Relaxed structures from a DFT study of the reaction O-H* + Hf(NMe2)4 → O-Hf(NMe2)3* + HNMe2 (first ligand exchange) on 4H-SiC(0001), with one OH on each top Si atom

They can include metastable forms and reference structures, such as a clean host or a free molecule. Learned potentials proposed many of the starting structures, and made any amorphous part.

A slab (C48H24O12Si48), relaxed in r2SCAN+rVV10 with the first 36 atoms held:
132
Lattice="10.6518 0 0 -5.3259 9.2248 0 0 0 32.5" pbc="T T F"
H 0 0 6
H 5.326 0 6
H 2.663 1.538 6
H 7.989 1.538 6
H 0 3.075 6
H 5.326 3.075 6
H -2.663 4.613 6
H 2.663 4.613 6
H 0 6.15 6
H 5.326 6.15 6
H -2.663 7.688 6
H 2.663 7.688 6
C 0 0 7.098
C 5.326 0 7.098
C 2.663 1.537 7.098
C 7.989 1.537 7.098
C 0 3.075 7.098
C 5.326 3.075 7.098
C -2.663 4.612 7.098
C 2.663 4.612 7.098
C 0 6.15 7.098
C 5.326 6.15 7.098
C -2.663 7.687 7.098
C 2.663 7.687 7.098
Si 3.551 0 7.729
Si 8.877 0 7.729
Si 0.888 1.537 7.729
Si 6.214 1.537 7.729
Si -1.775 3.075 7.729
Si 3.551 3.075 7.729
Si 0.888 4.612 7.729
Si 6.213 4.612 7.729
Si -1.775 6.15 7.729
Si 3.551 6.15 7.729
Si -4.438 7.687 7.729
Si 0.888 7.687 7.729
C 3.551 0.001 9.616
C 8.876 0.001 9.616
C 0.888 1.536 9.616
C 6.214 1.536 9.616
C -1.775 3.076 9.616
C 3.551 3.076 9.616
C 0.888 4.611 9.616
C 6.214 4.611 9.616
C -1.775 6.151 9.616
C 3.551 6.151 9.616
C -4.438 7.686 9.616
C 0.888 7.686 9.616
Si 2.663 1.539 10.246
Si 7.989 1.539 10.246
Si 0 3.073 10.246
Si 5.326 3.073 10.246
Si -2.663 4.614 10.246
Si 2.663 4.614 10.246
Si 0 6.148 10.246
Si 5.326 6.148 10.246
Si -2.663 7.689 10.246
Si 2.663 7.689 10.246
Si -5.326 9.223 10.246
Si 0 9.223 10.246
C 2.663 1.542 12.129
C 7.989 1.542 12.129
C 0 3.07 12.129
C 5.326 3.07 12.129
C -2.663 4.617 12.129
C 2.663 4.617 12.129
C 0 6.145 12.129
C 5.326 6.145 12.129
C -2.663 7.692 12.129
C 2.663 7.692 12.129
C 0 9.22 12.129
C 5.326 9.22 12.129
Si 1.775 0.006 12.764
Si 7.102 0.006 12.764
Si 4.438 1.531 12.764
Si 9.764 1.531 12.764
Si 1.775 3.081 12.764
Si 7.102 3.081 12.764
Si -0.887 4.606 12.764
Si 4.438 4.606 12.764
Si -3.55 6.156 12.764
Si 1.775 6.156 12.764
Si -0.887 7.681 12.764
Si 4.439 7.681 12.764
C 1.781 0.017 14.655
C 7.107 0.017 14.656
C 4.444 1.52 14.655
C 9.77 1.52 14.656
C 1.781 3.092 14.656
C 7.107 3.092 14.656
C -0.882 4.595 14.656
C 4.444 4.595 14.655
C -3.545 6.167 14.655
C 1.781 6.167 14.656
C -0.882 7.67 14.656
C 4.444 7.67 14.655
Si 2.675 1.557 15.264
Si 8.001 1.557 15.265
Si 0.012 3.055 15.265
Si 5.338 3.055 15.264
Si -2.65 4.632 15.265
Si 2.675 4.632 15.265
Si 0.012 6.13 15.265
Si 5.338 6.13 15.264
Si -2.65 7.707 15.264
Si 2.676 7.707 15.265
Si -5.314 9.205 15.265
Si 0.013 9.205 15.264
O 2.779 1.633 16.913
O 8.105 1.634 16.913
O 0.115 2.978 16.913
O 5.44 2.979 16.913
O -2.548 4.709 16.914
O 2.779 4.708 16.913
O 0.115 6.054 16.913
O 5.441 6.053 16.913
O -2.548 7.783 16.913
O 2.779 7.784 16.913
O -5.21 9.127 16.913
O 0.116 9.129 16.913
H 1.981 2 17.324
H 7.307 2.002 17.324
H -0.683 2.61 17.323
H 4.642 2.609 17.322
H 1.981 5.076 17.324
H 7.306 5.079 17.324
H -0.683 5.685 17.324
H 4.644 5.682 17.323
H -3.347 8.151 17.323
H 1.981 8.152 17.324
H -0.682 8.762 17.324
H 4.644 8.758 17.323

A slab (C56H48HfN4O12Si48), relaxed in r2SCAN+rVV10 with the first 36 atoms held:
169
Lattice="10.6518 0 0 -5.3259 9.2248 0 0 0 32.5" pbc="T T F"
H 0 0 6
H 5.326 0 6
H 2.663 1.538 6
H 7.989 1.538 6
H 0 3.075 6
H 5.326 3.075 6
H -2.663 4.613 6
H 2.663 4.613 6
H 0 6.15 6
H 5.326 6.15 6
H -2.663 7.688 6
H 2.663 7.688 6
C 0 0 7.098
C 5.326 0 7.098
C 2.663 1.537 7.098
C 7.989 1.537 7.098
C 0 3.075 7.098
C 5.326 3.075 7.098
C -2.663 4.612 7.098
C 2.663 4.612 7.098
C 0 6.15 7.098
C 5.326 6.15 7.098
C -2.663 7.687 7.098
C 2.663 7.687 7.098
Si 3.551 0 7.729
Si 8.877 0 7.729
Si 0.888 1.537 7.729
Si 6.214 1.537 7.729
Si -1.775 3.075 7.729
Si 3.551 3.075 7.729
Si 0.888 4.612 7.729
Si 6.213 4.612 7.729
Si -1.775 6.15 7.729
Si 3.551 6.15 7.729
Si -4.438 7.687 7.729
Si 0.888 7.687 7.729
C 3.552 0.001 9.612
C 8.875 0 9.619
C 0.886 1.536 9.616
C 6.215 1.539 9.617
C 3.552 3.076 9.617
C 8.876 3.074 9.618
C 0.888 4.609 9.618
C 6.214 4.616 9.615
C -1.774 6.15 9.617
C 3.549 6.151 9.617
C -4.44 7.689 9.617
C 0.889 7.686 9.615
Si 5.327 -0.001 10.242
Si 10.65 0 10.248
Si 2.663 1.537 10.241
Si -0.002 3.072 10.249
Si 5.329 3.079 10.245
Si -2.662 4.612 10.246
Si 2.663 4.613 10.248
Si 0.002 6.147 10.245
Si 5.324 6.152 10.246
Si -2.663 7.69 10.241
Si 2.662 7.687 10.248
Si 7.988 1.537 10.25
C 10.648 0 12.136
C 2.663 1.537 12.118
C 7.988 1.535 12.141
C -0.002 3.069 12.135
C 5.332 3.082 12.126
C -2.662 4.612 12.129
C 2.664 4.613 12.133
C 0.004 6.145 12.127
C 5.324 6.153 12.13
C -2.663 7.691 12.118
C 2.661 7.689 12.136
C 0 9.224 12.118
Si 4.442 1.54 12.748
Si 1.777 0.003 12.759
Si 9.762 1.535 12.777
Si 1.778 3.07 12.761
Si 7.105 3.077 12.768
Si -0.886 4.61 12.766
Si 4.44 4.615 12.769
Si -3.548 6.156 12.754
Si 1.777 6.15 12.769
Si -0.887 7.686 12.753
Si 4.435 7.686 12.769
Si 1.763 9.223 12.772
C 4.448 1.549 14.61
C 1.777 3.069 14.643
C -3.547 6.159 14.631
C -0.884 7.677 14.624
C 1.777 0.006 14.653
C 9.759 1.528 14.695
C 7.116 3.077 14.674
C -0.881 4.604 14.657
C 4.444 4.621 14.665
C 1.785 6.151 14.674
C 4.433 7.691 14.673
C 1.759 9.223 14.673
Si 5.332 3.074 15.249
Si -2.648 7.686 15.248
Si 5.282 0.003 15.315
Si 2.69 1.549 15.257
Si 7.979 1.525 15.259
Si 0.016 3.074 15.29
Si -2.65 4.637 15.262
Si 2.672 4.594 15.269
Si 0 6.149 15.252
Si 5.346 6.155 15.286
Si 2.658 7.696 15.257
Si -5.316 9.22 15.251
O 5.063 0.017 16.9
O 2.823 1.55 16.9
O 0.138 3.132 16.907
O 5.471 3.067 16.904
O 2.711 4.516 16.919
O -2.6 4.75 16.91
O 0.102 6.136 16.906
O 5.524 6.137 16.895
O -2.614 7.748 16.906
O 5.321 9.187 16.946
O 7.96 1.477 16.958
O 2.655 7.722 16.959
H 3.658 1.065 17.125
H 7.265 5.224 17.239
H -1.775 8.203 17.161
H 7.181 1.98 17.262
H 1.937 4.03 17.257
H -0.671 5.727 17.324
H 1.948 7.133 17.278
H -4.501 8.779 17.262
H 4.645 3.303 17.352
H -0.27 2.465 17.558
H 5.076 6.745 17.609
H 6.21 0.048 18.017
H 8.424 3.198 18.656
H 1.33 1.246 18.777
Hf 3.606 9.195 18.79
N -0.69 1.8 18.999
H 4.598 5.217 18.95
H 3.014 5.954 18.987
N 4.632 7.324 18.988
N 1.312 9.206 18.986
H 1.025 7.1 19.177
H -0.446 8.067 19.194
H 6.588 2.088 19.265
H -0.776 3.877 19.333
C -1.437 3.003 19.38
C 4.027 6.05 19.378
H 6.586 6.625 19.396
H -4.217 8.375 19.372
C 0.697 1.801 19.472
H 1.089 2.825 19.479
C 0.592 8.034 19.536
H 5.064 1.259 19.597
C 6.153 1.185 19.692
C 5.919 7.456 19.666
H 8.773 2.976 20.382
H 0.832 1.387 20.479
H 4.008 5.916 20.465
H 0.617 8.047 20.622
H 6.433 1.131 20.744
H 5.808 7.477 20.759
N 8.876 0.005 20.866
H 2.616 7.325 20.928
H -0.84 1.807 21.464
C 3.005 8.093 21.588
C 9.291 0.955 21.877
H 3.767 7.624 22.23
H 2.184 8.402 22.257
H 8.431 1.332 22.457
H 9.965 0.475 22.604

A slab (C56H48HfN4O12Si48), relaxed in r2SCAN+rVV10 with the first 36 atoms held:
169
Lattice="10.6518 0 0 -5.3259 9.2248 0 0 0 32.5" pbc="T T F"
H 0 0 6
H 5.326 0 6
H 2.663 1.538 6
H 7.989 1.538 6
H 0 3.075 6
H 5.326 3.075 6
H -2.663 4.613 6
H 2.663 4.613 6
H 0 6.15 6
H 5.326 6.15 6
H -2.663 7.688 6
H 2.663 7.688 6
C 0 0 7.098
C 5.326 0 7.098
C 2.663 1.537 7.098
C 7.989 1.537 7.098
C 0 3.075 7.098
C 5.326 3.075 7.098
C -2.663 4.612 7.098
C 2.663 4.612 7.098
C 0 6.15 7.098
C 5.326 6.15 7.098
C -2.663 7.687 7.098
C 2.663 7.687 7.098
Si 3.551 0 7.729
Si 8.877 0 7.729
Si 0.888 1.537 7.729
Si 6.214 1.537 7.729
Si -1.775 3.075 7.729
Si 3.551 3.075 7.729
Si 0.888 4.612 7.729
Si 6.213 4.612 7.729
Si -1.775 6.15 7.729
Si 3.551 6.15 7.729
Si -4.438 7.687 7.729
Si 0.888 7.687 7.729
C 8.875 0.002 9.618
C 0.887 1.536 9.615
C 6.215 1.539 9.619
C 3.553 3.075 9.616
C 8.875 3.075 9.616
C 0.888 4.61 9.617
C 6.213 4.613 9.618
C -1.776 6.149 9.617
C 3.552 6.153 9.614
C 0.888 7.686 9.616
C 6.212 7.688 9.618
C -1.773 9.223 9.612
Si 5.327 -0.001 10.244
Si 10.65 0.002 10.248
Si 2.664 1.535 10.239
Si -0.003 3.073 10.246
Si 2.666 4.615 10.242
Si 7.988 4.611 10.249
Si -0.001 6.146 10.245
Si 5.325 6.15 10.248
Si -2.663 7.689 10.242
Si 2.663 7.689 10.244
Si 7.989 1.54 10.251
Si 5.327 3.076 10.25
C 10.647 0.001 12.136
C 2.664 1.534 12.114
C 7.99 1.54 12.142
C -0.004 3.07 12.127
C 5.328 3.076 12.139
C -2.663 4.611 12.134
C 2.669 4.619 12.121
C -0.002 6.145 12.127
C 5.326 6.149 12.134
C -2.664 7.691 12.122
C 2.663 7.691 12.128
C 0.001 9.224 12.125
Si 1.778 3.077 12.74
Si 1.772 0.003 12.758
Si 7.098 0.001 12.764
Si -0.886 1.539 12.783
Si 4.435 1.535 12.759
Si 7.103 3.077 12.778
Si -0.886 4.605 12.772
Si 4.439 4.612 12.777
Si -3.547 6.155 12.761
Si 1.774 6.152 12.754
Si -0.889 7.685 12.755
Si 4.437 7.685 12.764
C 4.439 1.529 14.643
C 1.79 3.08 14.59
C -3.543 6.162 14.643
C 1.777 6.156 14.645
C -0.887 7.683 14.636
C 1.767 0.007 14.654
C 7.102 0.001 14.664
C -0.883 1.537 14.699
C 7.112 3.077 14.688
C -0.882 4.599 14.663
C 4.448 4.611 14.684
C 4.434 7.685 14.666
Si 2.665 1.561 15.238
Si -0.002 6.142 15.245
Si 2.66 7.683 15.236
Si 7.998 1.53 15.266
Si 0.052 3.083 15.33
Si 5.33 3.056 15.275
Si -2.647 4.636 15.268
Si 2.661 4.6 15.252
Si 5.345 6.151 15.287
Si -2.656 7.698 15.257
Si -0.012 9.216 15.282
Si 5.322 9.222 15.256
O 2.659 1.648 16.89
O 5.454 2.935 16.927
O 0.283 3.09 16.909
O 2.603 4.582 16.895
O -2.614 4.742 16.92
O 0.092 6.145 16.897
O 5.535 6.149 16.9
O 2.651 7.672 16.935
O -2.669 7.777 16.917
O -0.15 9.196 16.895
O 7.987 1.451 16.967
O 5.267 9.159 16.96
H 1.847 2.151 17.14
H 1.734 4.203 17.165
H 1.99 7.028 17.248
H -1.91 8.309 17.227
H 7.168 1.892 17.274
H 4.637 2.594 17.326
H 7.261 5.231 17.25
H -0.632 5.66 17.319
H -4.606 8.655 17.269
H 4.998 6.669 17.598
H 0.597 9.143 17.629
H -0.452 2.127 17.961
H 8.612 3.383 18.577
Hf 3.472 9.082 18.772
H 1.274 1.095 18.888
N -0.699 1.813 18.939
H 4.452 5.12 18.915
H 2.87 5.856 18.954
N 4.482 7.232 19.027
N 1.329 9.06 18.98
H 1.02 6.961 19.13
H -0.448 7.92 19.072
H 6.598 1.939 19.27
H 5.046 1.126 19.43
C -1.475 2.986 19.418
C 3.877 5.941 19.36
H 6.415 6.491 19.444
H -4.348 8.243 19.425
C 0.649 1.702 19.542
C 0.577 7.9 19.465
C 6.121 1.027 19.638
H 1.108 2.693 19.604
C 5.767 7.336 19.713
H -0.793 3.771 19.758
H 8.501 2.733 20.231
H 3.837 5.78 20.445
H 0.63 1.245 20.527
H 0.516 7.88 20.558
H 6.264 0.992 20.726
N 8.885 0.067 20.849
H 5.652 7.352 20.805
H 2.615 7.388 20.874
H -0.916 1.905 21.516
C 2.982 8.155 21.55
C 9.254 1.009 21.886
H 3.718 7.679 22.218
H 2.135 8.463 22.183
H 8.371 1.33 22.464
H 9.943 0.542 22.61

A slab (C56H48HfN4O12Si48), relaxed in r2SCAN+rVV10 with the first 36 atoms held:
169
Lattice="10.6518 0 0 -5.3259 9.2248 0 0 0 32.5" pbc="T T F"
H 0 0 6
H 5.326 0 6
H 2.663 1.538 6
H 7.989 1.538 6
H 0 3.075 6
H 5.326 3.075 6
H -2.663 4.613 6
H 2.663 4.613 6
H 0 6.15 6
H 5.326 6.15 6
H -2.663 7.688 6
H 2.663 7.688 6
C 0 0 7.098
C 5.326 0 7.098
C 2.663 1.537 7.098
C 7.989 1.537 7.098
C 0 3.075 7.098
C 5.326 3.075 7.098
C -2.663 4.612 7.098
C 2.663 4.612 7.098
C 0 6.15 7.098
C 5.326 6.15 7.098
C -2.663 7.687 7.098
C 2.663 7.687 7.098
Si 3.551 0 7.729
Si 8.877 0 7.729
Si 0.888 1.537 7.729
Si 6.214 1.537 7.729
Si -1.775 3.075 7.729
Si 3.551 3.075 7.729
Si 0.888 4.612 7.729
Si 6.213 4.612 7.729
Si -1.775 6.15 7.729
Si 3.551 6.15 7.729
Si -4.438 7.687 7.729
Si 0.888 7.687 7.729
C 3.553 -0.001 9.614
C 8.876 0.002 9.619
C 0.887 1.538 9.615
C 6.216 1.536 9.619
C 3.552 3.076 9.615
C 8.875 3.075 9.618
C 0.886 4.61 9.617
C 6.215 4.612 9.616
C -1.776 6.15 9.617
C 3.551 6.153 9.614
C -4.439 7.69 9.618
C 0.888 7.684 9.617
Si -0.002 0.004 10.25
Si 2.664 1.537 10.238
Si 5.328 3.073 10.244
Si -2.662 4.613 10.249
Si 2.662 4.616 10.239
Si -0.001 6.146 10.248
Si 5.327 6.15 10.24
Si -2.663 7.689 10.244
Si 2.662 7.689 10.247
Si 0.002 9.222 10.244
Si 7.991 1.539 10.252
Si -0.004 3.071 10.251
C 10.647 0.005 12.137
C 2.663 1.537 12.114
C 7.992 1.542 12.142
C -0.004 3.068 12.135
C 5.328 3.071 12.13
C -2.661 4.614 12.135
C 2.662 4.62 12.116
C -0.003 6.143 12.132
C 5.329 6.148 12.12
C -2.663 7.692 12.126
C 2.662 7.693 12.133
C 0.004 9.219 12.128
Si 1.778 3.078 12.745
Si 4.436 4.611 12.746
Si 1.773 0.007 12.758
Si 7.102 0.009 12.772
Si 4.434 1.528 12.751
Si 9.761 1.54 12.801
Si 7.105 3.078 12.77
Si -0.884 4.601 12.781
Si -3.548 6.155 12.758
Si 1.772 6.153 12.763
Si -0.888 7.681 12.761
Si 4.442 7.683 12.755
C 1.775 0.016 14.649
C 4.44 1.515 14.638
C 1.795 3.085 14.603
C 4.442 4.605 14.634
C -0.886 7.675 14.65
C 4.448 7.672 14.638
C 7.105 0.017 14.674
C 9.762 1.534 14.725
C 7.108 3.085 14.671
C -0.879 4.592 14.674
C -3.544 6.165 14.652
C 1.775 6.159 14.66
Si 2.668 1.561 15.242
Si 5.321 3.057 15.22
Si 2.671 4.609 15.24
Si 5.336 6.131 15.239
Si 2.677 7.696 15.239
Si 7.988 1.553 15.321
Si -2.646 4.63 15.265
Si 0.002 6.133 15.275
Si -2.654 7.71 15.253
Si -5.316 9.207 15.271
Si 0.002 9.205 15.265
Si 0.057 3.072 15.352
O 2.687 1.647 16.897
O 5.388 2.956 16.871
O 0.317 3.065 16.925
O 2.777 4.617 16.893
O -2.617 4.729 16.925
O 5.406 6.036 16.9
O 0.025 6.116 16.926
O -2.582 7.792 16.912
O 2.866 7.763 16.872
O 0.044 9.148 16.921
O 5.398 9.065 16.931
O 7.839 1.641 17.02
H 1.86 2.125 17.161
H 6.976 2.098 17.185
H 4.59 2.546 17.245
H 7.239 5.187 17.245
H 4.662 8.501 17.227
H 1.907 4.406 17.279
H 4.623 5.593 17.266
H -0.759 5.669 17.283
H -3.366 8.237 17.274
H -0.734 8.685 17.274
H 2.174 8.177 17.409
H -0.466 2.477 18.121
H 3.93 7.152 18.867
H 5.125 4.094 18.981
H 1.554 6.73 19.048
H 0.787 0.83 19.177
N -0.687 2.328 19.161
H 6.82 4.491 19.239
H -1.77 4.14 19.261
H -0.022 4.329 19.292
H 4.382 1.661 19.367
H 0.451 8.025 19.474
N 2.493 8.55 19.545
Hf 7.996 1.352 19.575
H 1.382 2.442 19.582
N 6.329 2.483 19.61
C 5.995 3.887 19.615
H 4.611 8.601 19.605
C 0.547 1.745 19.717
C -0.848 3.711 19.659
C 1.419 7.588 19.719
C 3.781 7.885 19.668
C 5.218 1.677 20.081
H 5.525 0.634 20.233
H 5.751 4.233 20.632
H 3.878 7.359 20.629
H -0.868 3.724 20.749
H 0.423 1.54 20.782
H 1.385 7.209 20.752
H 4.843 2.039 21.05
N 8.33 1.546 21.591
H 7.435 3.447 21.762
H 4.026 8.952 21.91
C 7.902 2.683 22.381
C 8.973 0.584 22.462
H 8.748 3.149 22.912
H 9.821 1.033 23.004
H 8.276 0.206 23.227
H 7.176 2.383 23.153

A slab (C56H48HfN4O12Si48), relaxed in r2SCAN+rVV10 with the first 36 atoms held:
169
Lattice="10.6518 0 0 -5.3259 9.2248 0 0 0 32.5" pbc="T T F"
H 0 0 6
H 5.326 0 6
H 2.663 1.538 6
H 7.989 1.538 6
H 0 3.075 6
H 5.326 3.075 6
H -2.663 4.613 6
H 2.663 4.613 6
H 0 6.15 6
H 5.326 6.15 6
H -2.663 7.688 6
H 2.663 7.688 6
C 0 0 7.098
C 5.326 0 7.098
C 2.663 1.537 7.098
C 7.989 1.537 7.098
C 0 3.075 7.098
C 5.326 3.075 7.098
C -2.663 4.612 7.098
C 2.663 4.612 7.098
C 0 6.15 7.098
C 5.326 6.15 7.098
C -2.663 7.687 7.098
C 2.663 7.687 7.098
Si 3.551 0 7.729
Si 8.876 0 7.729
Si 0.888 1.537 7.729
Si 6.214 1.537 7.729
Si -1.775 3.075 7.729
Si 3.551 3.075 7.729
Si 0.888 4.612 7.729
Si 6.214 4.612 7.729
Si -1.775 6.15 7.729
Si 3.551 6.15 7.729
Si -4.438 7.687 7.729
Si 0.888 7.687 7.729
C 3.552 0 9.615
C 8.876 0.001 9.618
C 0.887 1.535 9.617
C 6.214 1.537 9.618
C -1.776 3.075 9.617
C 3.551 3.077 9.616
C 0.889 4.61 9.617
C 6.213 4.614 9.618
C -1.774 6.15 9.615
C 3.551 6.152 9.618
C 0.89 7.686 9.617
C 6.213 7.686 9.617
Si 2.664 1.539 10.241
Si 7.989 1.538 10.249
Si -0.001 3.072 10.245
Si 5.326 3.076 10.246
Si -2.663 4.614 10.245
Si 2.664 4.614 10.247
Si 0.002 6.147 10.243
Si -2.663 7.687 10.242
Si 2.665 7.69 10.25
Si 0.002 9.223 10.245
Si 5.324 9.222 10.249
Si 5.324 6.151 10.251
C 2.664 1.542 12.119
C 7.989 1.54 12.135
C -0.002 3.069 12.127
C 5.327 3.074 12.129
C -2.664 4.617 12.127
C 2.664 4.617 12.131
C 0.002 6.144 12.125
C 5.323 6.15 12.138
C -2.663 7.689 12.121
C 2.666 7.693 12.136
C 0.003 9.22 12.128
C 5.325 9.219 12.134
Si 1.779 0.005 12.754
Si 7.104 0.003 12.772
Si 4.439 1.533 12.755
Si 9.765 1.529 12.77
Si 1.774 3.078 12.755
Si 7.102 3.081 12.764
Si -0.888 4.606 12.757
Si 4.439 4.609 12.77
Si -3.552 6.156 12.764
Si 1.777 6.159 12.765
Si -0.888 7.679 12.753
Si 4.438 7.685 12.786
C 1.789 0.015 14.632
C 4.445 1.525 14.641
C 1.777 3.085 14.642
C -0.884 4.598 14.647
C -0.882 7.669 14.639
C 7.109 0.012 14.672
C 9.768 1.522 14.666
C 7.107 3.092 14.658
C 4.443 4.6 14.668
C -3.548 6.166 14.654
C 1.782 6.169 14.656
C 4.442 7.68 14.694
Si 2.677 1.553 15.247
Si 0.011 6.132 15.249
Si -2.649 7.709 15.248
Si 0.004 9.206 15.246
Si 8 1.557 15.269
Si 0.012 3.061 15.255
Si 5.337 3.055 15.261
Si -2.651 4.635 15.26
Si 2.667 4.625 15.253
Si 5.338 6.136 15.29
Si 2.673 7.702 15.302
Si -5.296 9.219 15.293
O 2.798 1.648 16.899
O 8.08 1.644 16.923
O 5.429 2.947 16.913
O 0.102 3.02 16.909
O -2.559 4.72 16.914
O 2.71 4.678 16.895
O 0.094 6.056 16.902
O 5.501 6.077 16.926
O -2.551 7.806 16.9
O 0.054 9.12 16.895
O -5.032 9.209 16.893
O 2.703 7.744 16.972
H 1.982 1.989 17.298
H 7.266 2.02 17.299
H 4.616 2.57 17.29
H -0.716 2.69 17.311
H 1.89 5.037 17.27
H 7.295 5.127 17.293
H -0.717 5.692 17.292
H -3.353 8.239 17.25
H -0.768 8.746 17.255
H 1.849 8.031 17.354
H 4.733 5.88 17.502
H 5.026 9.19 17.72
H 5.928 0.746 19.031
H 5.494 4.198 19.091
H -0.632 7.725 19.111
H 1.54 0.074 19.184
H 9.064 1.822 19.24
H 2.983 4.005 19.192
H 0.169 1.953 19.323
N 4.756 9.203 19.348
H 6.246 5.731 19.521
N 4.136 5.763 19.495
H -4.42 7.691 19.507
H 0.273 6.308 19.627
N 1.384 8.093 19.646
C -0.697 1.387 19.694
C 5.395 5.083 19.735
H 2.066 5.392 19.746
Hf 3.375 7.663 19.742
C -4.56 8.75 19.741
C 6.509 0.297 19.847
C 0.141 7.375 19.809
H 7.468 0.827 19.888
C 3.033 4.88 19.851
H 5.991 0.506 20.795
H -0.746 1.54 20.783
H 5.477 4.745 20.779
H -0.26 7.502 20.827
H -4.366 8.9 20.811
H 3.106 4.538 20.894
H 5.423 6.892 21.791
N 3.463 7.674 21.778
H 1.526 8.355 22.216
C 4.638 7.203 22.483
C 2.438 8.053 22.726
H 4.402 6.339 23.124
H 5.061 7.98 23.137
H 2.187 7.216 23.396
H 2.763 8.885 23.369

A slab (C54H41HfN3O12Si48), relaxed in r2SCAN+rVV10 with the first 36 atoms held:
159
Lattice="10.6518 0 0 -5.3259 9.2248 0 0 0 32.5" pbc="T T F"
H 0 0 6
H 5.326 0 6
H 2.663 1.538 6
H 7.989 1.538 6
H 0 3.075 6
H 5.326 3.075 6
H -2.663 4.613 6
H 2.663 4.613 6
H 0 6.15 6
H 5.326 6.15 6
H -2.663 7.688 6
H 2.663 7.688 6
C 0 0 7.098
C 5.326 0 7.098
C 2.663 1.537 7.098
C 7.989 1.537 7.098
C 0 3.075 7.098
C 5.326 3.075 7.098
C -2.663 4.612 7.098
C 2.663 4.612 7.098
C 0 6.15 7.098
C 5.326 6.15 7.098
C -2.663 7.687 7.098
C 2.663 7.687 7.098
Si 3.551 0 7.729
Si 8.877 0 7.729
Si 0.888 1.537 7.729
Si 6.214 1.537 7.729
Si -1.775 3.075 7.729
Si 3.551 3.075 7.729
Si 0.888 4.612 7.729
Si 6.213 4.612 7.729
Si -1.775 6.15 7.729
Si 3.551 6.15 7.729
Si -4.438 7.687 7.729
Si 0.888 7.687 7.729
C 3.55 0 9.616
C 8.879 0 9.619
C 0.886 1.535 9.617
C 6.214 1.538 9.614
C -1.774 3.075 9.617
C 3.549 3.073 9.616
C 0.888 4.612 9.616
C 6.213 4.616 9.615
C 3.551 6.149 9.618
C -1.776 6.153 9.616
C -4.439 7.688 9.619
C 0.891 7.687 9.615
Si 2.66 1.535 10.249
Si 7.988 1.537 10.242
Si 0.003 3.074 10.245
Si 5.325 3.078 10.24
Si -2.664 4.614 10.241
Si 2.663 4.61 10.247
Si 0 6.151 10.242
Si 2.667 7.686 10.249
Si 0.001 9.223 10.24
Si 5.324 6.152 10.251
Si -2.665 7.691 10.251
Si -5.324 9.223 10.255
C 0.001 -0.001 12.146
C 2.661 1.534 12.13
C 7.987 1.537 12.126
C 0.007 3.075 12.129
C 5.325 3.08 12.117
C -2.664 4.613 12.122
C 2.662 4.61 12.13
C -0.002 6.152 12.122
C 5.324 6.154 12.137
C -2.668 7.692 12.136
C 2.669 7.686 12.136
C 0.002 9.221 12.117
Si 4.439 1.537 12.746
Si -0.888 4.614 12.748
Si 1.777 0.005 12.8
Si -0.887 1.54 12.755
Si 1.787 3.069 12.778
Si 7.097 3.077 12.75
Si 4.436 4.613 12.764
Si -3.55 6.15 12.764
Si 1.773 6.148 12.759
Si -0.892 7.69 12.758
Si 4.441 7.689 12.792
Si 1.773 9.221 12.754
C 4.452 1.536 14.603
C -0.891 1.55 14.647
C 7.099 3.075 14.646
C -0.888 4.615 14.634
C 7.102 6.141 14.649
C 1.768 6.152 14.643
C 1.777 0.005 14.706
C 1.789 3.066 14.679
C 4.433 4.609 14.656
C -0.891 7.694 14.65
C 4.442 7.69 14.71
C 1.778 9.222 14.652
Si 5.321 0.016 15.242
Si 7.987 1.539 15.205
Si 0.011 3.084 15.206
Si 5.319 3.06 15.241
Si -0.004 6.156 15.244
Si 0.001 0.025 15.326
Si -2.662 4.609 15.264
Si 2.654 4.617 15.277
Si 5.33 6.137 15.276
Si -2.663 7.678 15.275
Si 2.653 7.683 15.274
Si 2.717 1.534 15.366
O 5.369 0.041 16.897
O -0.117 0.213 16.932
O 2.988 1.564 16.937
O 8.014 1.575 16.913
O 5.347 3.013 16.902
O -0.066 3.11 16.901
O 2.585 4.666 16.925
O 7.926 4.669 16.903
O -0.004 6.103 16.907
O 5.363 6.137 16.932
O -2.566 7.557 16.927
O 2.601 7.651 16.927
H 4.516 0.398 17.234
H 4.489 2.61 17.195
H 0.104 4.011 17.237
H 7.134 1.816 17.267
H 5.507 5.253 17.303
H 2.649 5.573 17.266
H -0.819 6.498 17.266
H -3.309 7.057 17.298
H 1.753 7.936 17.298
H 8.327 3.979 17.472
H 1.864 1.643 18.102
Hf 9.794 1.45 18.332
H 4.419 7.649 18.616
N 1.308 1.622 19.007
H 1.621 3.695 19.141
H -3.84 8.754 19.071
N -1.748 3.158 19.225
H 6.84 3.677 19.215
H -0.297 4.697 19.196
H -1.962 5.269 19.314
H 7.175 1.962 19.516
C -1.273 4.469 19.627
C 4.124 7.91 19.629
C 1.766 0.39 19.676
C 7.537 2.979 19.704
N 9.297 0.125 19.785
H 2.857 0.404 19.776
C 1.737 2.809 19.762
H 3.179 7.391 19.848
H 2.797 2.726 20.026
H 4.877 7.521 20.332
H 1.31 0.303 20.663
H 1.151 2.917 20.678
H -1.173 4.542 20.721
H 7.46 3.146 20.789
C 8.95 0.44 21.158
H 8.94 1.517 21.324
H 7.963 0.037 21.428
H 4.35 9.22 21.854
